Relaxed point defects in Nb2WMo (Fm-3m)

Each is one defect in a periodic cell, named by the atoms that it adds and removes. Nearby atoms may have rearranged, and its site needn't be the most stable one. Unless it was free, the lattice is the bulk crystal's, which may come from another functional.

One interstitial H atom (HMo8Nb16W8), relaxed in r2SCAN with the lattice free:
33
Lattice="0 -6.4659 -6.4673 -6.4656 -6.4664 0.0006 -6.4656 6.4664 -0.0006" pbc="T T T"
Mo -6.488 -9.705 -6.45
Mo -6.487 -3.238 -6.451
W -3.255 -3.235 -6.452
Mo -9.72 -6.475 -6.447
W -6.481 -6.475 -6.446
Mo -3.255 -6.469 -6.45
W -9.72 -3.216 -6.392
W -6.494 -0.009 -6.447
Nb -8.1 -8.08 -4.84
Nb -4.875 -8.08 -4.823
Nb -11.338 -4.851 -4.828
Nb -8.103 -4.851 -4.828
Nb -4.872 -4.852 -4.838
Nb -1.637 -4.852 -4.838
Nb -8.1 -1.614 -4.824
Nb -4.875 -1.614 -4.84
Mo -3.255 -3.212 -3.281
Mo -6.494 -6.475 -3.219
Mo -9.72 -3.235 -3.213
W -6.487 -3.239 -3.215
W -9.72 -0.005 -3.216
Mo -6.481 -0.008 -3.22
W -3.255 -0.003 -3.216
W -6.488 3.227 -3.215
Nb -8.108 -4.856 -1.599
Nb -4.912 -4.885 -1.599
H -3.255 -3.906 -1.599
Nb -11.336 -1.626 -1.598
Nb -8.104 -1.626 -1.598
Nb -4.878 -1.615 -1.599
Nb -1.631 -1.615 -1.599
Nb -8.063 1.581 -1.599
Nb -4.867 1.611 -1.599
